Relaxed structures from a DFT study of interstitial H next to interstitial H in ZnO (P63mc)

They can include metastable forms, forms that only their symmetry keeps from distorting, and reference structures, such as a clean host or a free molecule. Many lattices were held, and may come from another functional. Learned potentials proposed many of the starting structures, and made any amorphous part.

A supercell with the defect (2 H, 36 O and 36 Zn atoms), relaxed in r2SCAN:
74
Lattice="1.6177 -8.4059 -5.2115 -1.6177 8.4059 -5.2115 9.7063 0 -5.2115" pbc="T T T"
O 8.092 -0.928 -13.654
Zn 9.7 -1.877 -13.03
Zn 8.085 0.94 -13.043
O 8.088 -4.67 -11.054
O 9.712 -1.878 -11.054
O 4.852 0.916 -11.071
O 8.119 0.917 -11.063
O 6.488 3.744 -11.07
O 6.476 -1.857 -11.032
O 8.088 6.532 -11.048
Zn 6.472 -3.732 -10.432
Zn 9.706 -3.742 -10.424
Zn 1.615 -0.949 -10.419
Zn 4.847 -0.933 -10.426
Zn 8.104 -0.944 -10.416
Zn 3.176 1.837 -10.438
Zn 6.528 1.832 -10.438
Zn 4.851 4.739 -10.44
Zn 8.093 4.663 -10.429
H 4.858 2.805 -9.995
H 4.842 2.801 -9.255
O 8.087 -6.534 -8.452
O 3.228 -3.731 -8.453
O 6.469 -3.731 -8.454
O 9.712 -3.739 -8.452
O 1.616 4.674 -8.452
O 8.089 4.665 -8.451
O 1.609 -0.943 -8.445
O 4.847 -0.932 -8.448
O 8.103 -0.941 -8.442
O 3.187 1.844 -8.418
O 6.516 1.839 -8.418
O -0.003 1.871 -8.442
O 4.852 4.725 -8.418
Zn 6.465 -7.462 -7.825
Zn 1.619 -4.67 -7.818
Zn 4.848 -4.663 -7.827
Zn 8.088 -4.665 -7.826
Zn 3.232 -1.868 -7.819
Zn 6.472 -1.862 -7.839
Zn 9.713 -1.88 -7.812
Zn 1.589 0.913 -7.791
Zn 4.851 0.927 -7.814
Zn 8.118 0.917 -7.792
Zn 0.003 3.737 -7.818
Zn 3.225 3.743 -7.816
Zn 6.476 3.738 -7.816
Zn 1.623 6.539 -7.82
Zn 4.85 6.575 -7.794
O 3.209 -7.492 -5.853
O 4.834 -4.657 -5.86
O 6.471 -1.833 -5.858
O 1.616 -4.672 -5.842
O 3.236 -1.862 -5.843
O 1.615 0.923 -5.819
O 4.851 0.943 -5.842
O 8.095 0.932 -5.819
O 0.008 3.733 -5.842
O 3.236 3.739 -5.843
O 1.616 6.535 -5.843
Zn 1.614 -6.532 -5.203
Zn 3.23 -3.73 -5.22
Zn 1.616 -0.945 -5.205
Zn 4.845 -0.921 -5.213
Zn 8.098 -0.933 -5.204
Zn 0.009 1.873 -5.203
Zn 3.231 1.871 -5.219
Zn 6.471 1.869 -5.219
Zn 1.619 4.672 -5.213
O 1.619 -0.941 -3.231
O 4.849 -0.925 -3.241
O 0.006 1.869 -3.23
O 3.23 1.874 -3.241
Zn 1.621 0.929 -2.622

A supercell with the defect (2 H, 36 O and 36 Zn atoms), relaxed in HSE06:
74
Lattice="1.6177 -8.4059 -5.2115 -1.6177 8.4059 -5.2115 9.7063 0 -5.2115" pbc="T T T"
O 8.09 -0.931 -13.654
Zn 9.7 -1.877 -13.031
Zn 8.088 0.937 -13.044
O 8.087 -4.669 -11.052
O 9.71 -1.876 -11.054
O 4.853 0.917 -11.068
O 8.118 0.918 -11.062
O 6.486 3.744 -11.069
O 6.474 -1.858 -11.032
O 8.086 6.533 -11.049
Zn 6.471 -3.732 -10.43
Zn 9.707 -3.74 -10.426
Zn 1.612 -0.948 -10.421
Zn 4.846 -0.933 -10.426
Zn 8.102 -0.944 -10.418
Zn 3.179 1.839 -10.438
Zn 6.528 1.833 -10.438
Zn 4.852 4.738 -10.44
Zn 8.092 4.665 -10.43
H 4.86 2.805 -9.999
H 4.845 2.804 -9.258
O 8.089 -6.536 -8.451
O 3.23 -3.731 -8.452
O 6.47 -3.731 -8.451
O 9.712 -3.739 -8.452
O 1.608 -0.943 -8.445
O 4.846 -0.934 -8.446
O 8.1 -0.94 -8.442
O 3.192 1.845 -8.417
O 6.513 1.842 -8.417
O -0.002 1.87 -8.443
O 1.615 4.673 -8.45
O 4.852 4.718 -8.419
O 8.09 4.665 -8.45
Zn 6.468 -7.465 -7.825
Zn 1.62 -4.671 -7.82
Zn 4.849 -4.664 -7.826
Zn 8.089 -4.667 -7.826
Zn 3.23 -1.869 -7.819
Zn 6.471 -1.861 -7.838
Zn 9.711 -1.879 -7.815
Zn 1.592 0.915 -7.796
Zn 4.852 0.925 -7.814
Zn 8.117 0.919 -7.795
Zn 0.002 3.736 -7.819
Zn 3.223 3.743 -7.815
Zn 6.478 3.739 -7.816
Zn 1.621 6.539 -7.82
Zn 4.849 6.569 -7.796
O 3.211 -7.49 -5.851
O 4.834 -4.657 -5.858
O 6.47 -1.834 -5.855
O 1.616 -4.671 -5.842
O 3.234 -1.862 -5.841
O 1.616 0.925 -5.821
O 4.852 0.942 -5.84
O 8.095 0.934 -5.821
O 0.005 3.733 -5.841
O 3.235 3.739 -5.84
O 1.614 6.536 -5.841
Zn 1.615 -6.531 -5.207
Zn 3.231 -3.73 -5.22
Zn 1.615 -0.942 -5.207
Zn 4.844 -0.922 -5.213
Zn 8.096 -0.931 -5.206
Zn 0.01 1.873 -5.206
Zn 3.233 1.872 -5.218
Zn 6.472 1.87 -5.218
Zn 1.618 4.671 -5.214
O 1.618 -0.94 -3.231
O 4.848 -0.927 -3.239
O 0.008 1.868 -3.231
O 3.233 1.873 -3.239
Zn 1.623 0.929 -2.621

A supercell with the defect (2 H, 36 O and 36 Zn atoms), relaxed in PBEsol:
74
Lattice="1.6177 -8.4059 -5.2115 -1.6177 8.4059 -5.2115 9.7063 0 -5.2115" pbc="T T T"
O 8.091 -0.93 -13.654
Zn 9.7 -1.878 -13.029
Zn 8.085 0.939 -13.044
O 8.087 -4.67 -11.056
O 9.711 -1.876 -11.054
O 4.852 0.918 -11.07
O 8.118 0.919 -11.063
O 6.487 3.744 -11.071
O 6.475 -1.856 -11.031
O 8.087 6.533 -11.049
Zn 6.471 -3.731 -10.431
Zn 9.706 -3.741 -10.426
Zn 1.614 -0.948 -10.419
Zn 4.846 -0.932 -10.424
Zn 8.103 -0.943 -10.415
Zn 3.177 1.839 -10.438
Zn 6.528 1.834 -10.437
Zn 4.852 4.738 -10.44
Zn 8.093 4.664 -10.429
H 4.858 2.804 -10
H 4.845 2.806 -9.23
O 8.086 -6.535 -8.454
O 3.228 -3.73 -8.454
O 6.469 -3.731 -8.454
O 9.712 -3.74 -8.454
O 1.616 4.673 -8.452
O 8.087 4.664 -8.451
O 1.608 -0.944 -8.446
O 4.846 -0.932 -8.447
O 8.102 -0.941 -8.442
O 3.186 1.842 -8.42
O 6.517 1.838 -8.42
O -0.003 1.87 -8.443
O 4.851 4.724 -8.421
Zn 6.467 -7.464 -7.824
Zn 1.619 -4.67 -7.819
Zn 4.848 -4.663 -7.826
Zn 8.088 -4.666 -7.826
Zn 3.231 -1.868 -7.818
Zn 6.471 -1.862 -7.838
Zn 9.713 -1.881 -7.812
Zn 1.588 0.912 -7.791
Zn 4.851 0.93 -7.817
Zn 8.12 0.916 -7.79
Zn 0.003 3.736 -7.818
Zn 3.226 3.741 -7.819
Zn 6.474 3.737 -7.818
Zn 1.623 6.538 -7.819
Zn 4.849 6.573 -7.792
O 3.211 -7.491 -5.853
O 4.835 -4.658 -5.86
O 6.471 -1.835 -5.857
O 1.617 -4.671 -5.843
O 3.235 -1.862 -5.842
O 1.614 0.924 -5.819
O 4.852 0.942 -5.845
O 8.096 0.932 -5.819
O 0.007 3.734 -5.842
O 3.237 3.739 -5.845
O 1.616 6.536 -5.843
Zn 1.615 -6.53 -5.204
Zn 3.232 -3.73 -5.219
Zn 1.616 -0.944 -5.204
Zn 4.844 -0.921 -5.213
Zn 8.097 -0.933 -5.203
Zn 0.009 1.874 -5.204
Zn 3.233 1.872 -5.219
Zn 6.471 1.869 -5.219
Zn 1.62 4.672 -5.214
O 1.619 -0.941 -3.23
O 4.849 -0.926 -3.241
O 0.008 1.868 -3.231
O 3.232 1.874 -3.243
Zn 1.623 0.929 -2.621

A supercell with the defect (2 H, 36 O and 36 Zn atoms), relaxed in RPBE:
74
Lattice="1.6177 -8.4059 -5.2115 -1.6177 8.4059 -5.2115 9.7063 0 -5.2115" pbc="T T T"
O 8.092 -0.931 -13.653
Zn 9.698 -1.884 -13.03
Zn 8.084 0.941 -13.05
O 8.085 -4.669 -11.059
O 9.712 -1.881 -11.055
O 4.851 0.925 -11.066
O 8.124 0.915 -11.069
O 6.481 3.741 -11.067
O 6.474 -1.852 -11.026
O 8.085 6.528 -11.048
Zn 6.471 -3.73 -10.433
Zn 9.705 -3.746 -10.426
Zn 1.613 -0.952 -10.42
Zn 4.843 -0.927 -10.424
Zn 8.107 -0.943 -10.415
Zn 3.169 1.836 -10.44
Zn 6.535 1.829 -10.439
Zn 4.852 4.747 -10.441
Zn 8.091 4.659 -10.429
H 4.858 2.805 -9.974
H 4.845 2.806 -9.228
O 8.084 -6.533 -8.454
O 3.229 -3.73 -8.453
O 6.468 -3.73 -8.454
O 9.711 -3.744 -8.453
O 1.617 4.673 -8.453
O 8.086 4.659 -8.452
O 1.606 -0.948 -8.446
O 4.844 -0.929 -8.447
O 8.106 -0.942 -8.442
O 3.177 1.838 -8.42
O 6.525 1.833 -8.42
O -0.002 1.871 -8.443
O 4.851 4.733 -8.421
Zn 6.465 -7.459 -7.822
Zn 1.62 -4.67 -7.82
Zn 4.849 -4.661 -7.824
Zn 8.085 -4.665 -7.824
Zn 3.231 -1.867 -7.818
Zn 6.471 -1.858 -7.843
Zn 9.714 -1.885 -7.812
Zn 1.582 0.905 -7.786
Zn 4.85 0.935 -7.823
Zn 8.126 0.913 -7.785
Zn 0.005 3.737 -7.819
Zn 3.229 3.738 -7.824
Zn 6.469 3.734 -7.823
Zn 1.626 6.538 -7.82
Zn 4.847 6.582 -7.788
O 3.205 -7.497 -5.858
O 4.84 -4.66 -5.855
O 6.47 -1.826 -5.862
O 1.619 -4.67 -5.843
O 3.237 -1.862 -5.842
O 1.615 0.921 -5.814
O 4.85 0.946 -5.848
O 8.095 0.933 -5.814
O 0.008 3.734 -5.842
O 3.237 3.74 -5.848
O 1.616 6.537 -5.843
Zn 1.618 -6.529 -5.204
Zn 3.235 -3.73 -5.22
Zn 1.616 -0.949 -5.204
Zn 4.844 -0.916 -5.215
Zn 8.099 -0.934 -5.203
Zn 0.01 1.875 -5.204
Zn 3.232 1.874 -5.221
Zn 6.469 1.871 -5.221
Zn 1.622 4.672 -5.215
O 1.619 -0.945 -3.23
O 4.848 -0.921 -3.242
O 0.009 1.869 -3.231
O 3.231 1.877 -3.243
Zn 1.625 0.926 -2.627
